Relaxed structures: I41/amd TiO2(112) on Cmc21 Bi2SiO5(100)

1 cell of TiO2(112) on 1 of Bi2SiO5(100), with [1-10] along [001]; the film is strained by +0.1% and −0.8% in the plane and +0.6% along its normal. The learned potential PET-MAD placed the film on the substrate, for up to three pairs of terminations. DFT then relaxed up to 6 Å on each side of the interface, with the rest of the substrate held and the rest of the film rigid, and the same atoms of each slab alone.

The interface (12 Bi, 62 O, 6 Si and 16 Ti atoms), relaxed in r2SCAN+rVV10:
96
Lattice="5.3101 0 0 0 5.467 0 0 0 56" pbc="T T F"
O 4.332 0.545 7.384
O 1.677 4.925 7.385
Bi 2.576 0.997 8.373
Bi 5.229 4.471 8.372
O 0.497 0.622 9.809
O 3.154 4.851 9.811
O 4.14 2.574 10.715
O 1.484 2.9 10.715
Si 0.269 1.761 10.927
Si 2.924 3.71 10.927
O 0.339 1.185 12.433
O 2.995 4.289 12.431
Bi 2.676 1.211 13.446
Bi 0.021 4.256 13.446
O 4.106 0.052 14.729
O 1.451 2.681 14.74
O 4.106 2.786 14.74
O 1.451 5.415 14.729
Bi 0.021 1.523 16.023
Bi 2.676 3.944 16.023
O 3.047 1.783 17.129
O 0.392 3.684 17.129
O 1.522 0.13 18.518
Si 2.939 0.979 18.518
Si 0.284 4.488 18.518
O 4.177 5.337 18.518
O 3.047 1.783 19.907
O 0.392 3.684 19.907
Bi 0.021 1.523 21.013
Bi 2.676 3.944 21.013
O 4.106 0.052 22.308
O 1.451 2.681 22.296
O 4.106 2.786 22.296
O 1.451 5.415 22.308
Bi 2.676 1.211 23.59
Bi 0.021 4.256 23.59
O 0.308 1.145 24.543
O 3.002 4.359 24.677
Si 0.243 1.708 26.053
Si 2.914 3.664 26.128
O 1.473 2.832 26.249
O 4.113 2.503 26.264
O 0.465 0.565 27.16
O 3.115 4.63 27.4
Bi 2.447 1.096 28.462
Bi 5.126 4.479 28.881
O 4.445 1.012 29.46
O 1.724 4.972 29.785
O 2.385 2.2 30.424
O 4.177 4.512 30.827
Ti 2.534 3.786 31.325
Ti 3.825 1.014 31.384
O 2.606 0.096 32.385
O 0.03 0.948 32.503
O 3.651 2.668 32.469
O 1.052 3.656 32.587
Ti 5.129 2.607 33.633
Ti 1.168 5.327 33.641
O 1.155 1.593 34.603
O 5.098 4.359 34.57
O 2.447 5.001 35.036
O 3.857 2.272 35.075
Ti 2.475 1.285 35.987
Ti 3.808 4.018 35.987
O 3.796 0.274 36.968
O 2.487 3.006 36.97
O 1.139 0.983 37.351
O 5.14 3.713 37.354
Ti 1.153 2.704 38.334
Ti 5.13 5.438 38.333
O 5.143 1.692 39.316
O 1.141 4.426 39.314
O 2.485 2.399 39.7
O 3.794 5.135 39.697
Ti 3.808 1.389 40.68
Ti 2.475 4.124 40.679
O 2.487 0.378 41.662
O 3.796 3.112 41.66
O 5.14 1.085 42.046
O 1.139 3.821 42.044
Ti 1.153 0.075 43.026
Ti 5.13 2.809 43.025
O 1.172 1.792 43.99
O 5.108 4.524 43.99
O 3.815 2.451 44.377
O 2.462 5.182 44.382
Ti 2.554 1.455 45.349
Ti 3.729 4.187 45.349
O 3.806 0.392 46.377
O 2.476 3.124 46.377
O 1.211 1.031 46.64
O 5.072 3.763 46.639
Ti 0.029 0.177 47.641
Ti 0.941 2.911 47.644
O 5.202 1.692 48.626
O 1.076 4.427 48.626

The strained slab of I41/amd TiO2(112) alone (32 O and 16 Ti atoms), relaxed in r2SCAN+rVV10:
48
Lattice="5.3101 0 0 0 5.467 0 0 0 32" pbc="T T F"
O 2.558 2.374 6.877
O 3.724 5.108 6.876
Ti 3.608 1.158 7.852
Ti 2.675 3.892 7.851
O 2.435 0.318 8.875
O 3.849 3.052 8.874
O 5.144 0.958 9.113
O 1.14 3.692 9.113
Ti 5.194 2.61 10.153
Ti 1.09 5.344 10.154
O 1.156 1.625 11.127
O 5.128 4.357 11.128
O 3.825 2.288 11.512
O 2.457 5.021 11.513
Ti 2.475 1.276 12.482
Ti 3.809 4.009 12.483
O 3.797 0.265 13.463
O 2.488 2.997 13.465
O 1.14 0.974 13.847
O 5.141 3.705 13.85
Ti 1.154 2.695 14.829
Ti 5.13 5.429 14.829
O 5.143 1.683 15.811
O 1.142 4.418 15.809
O 2.486 2.391 16.196
O 3.795 5.127 16.193
Ti 3.809 1.381 17.175
Ti 2.475 4.115 17.175
O 2.488 0.369 18.157
O 3.797 3.104 18.156
O 5.141 1.077 18.542
O 1.14 3.813 18.539
Ti 1.154 0.067 19.521
Ti 5.13 2.801 19.521
O 1.173 1.783 20.486
O 5.108 4.515 20.485
O 3.815 2.442 20.873
O 2.463 5.173 20.877
Ti 2.555 1.446 21.845
Ti 3.729 4.178 21.845
O 3.806 0.383 22.873
O 2.476 3.115 22.873
O 1.212 1.022 23.136
O 5.072 3.754 23.135
Ti 0.029 0.169 24.136
Ti 0.942 2.902 24.139
O 5.203 1.683 25.122
O 1.077 4.418 25.122
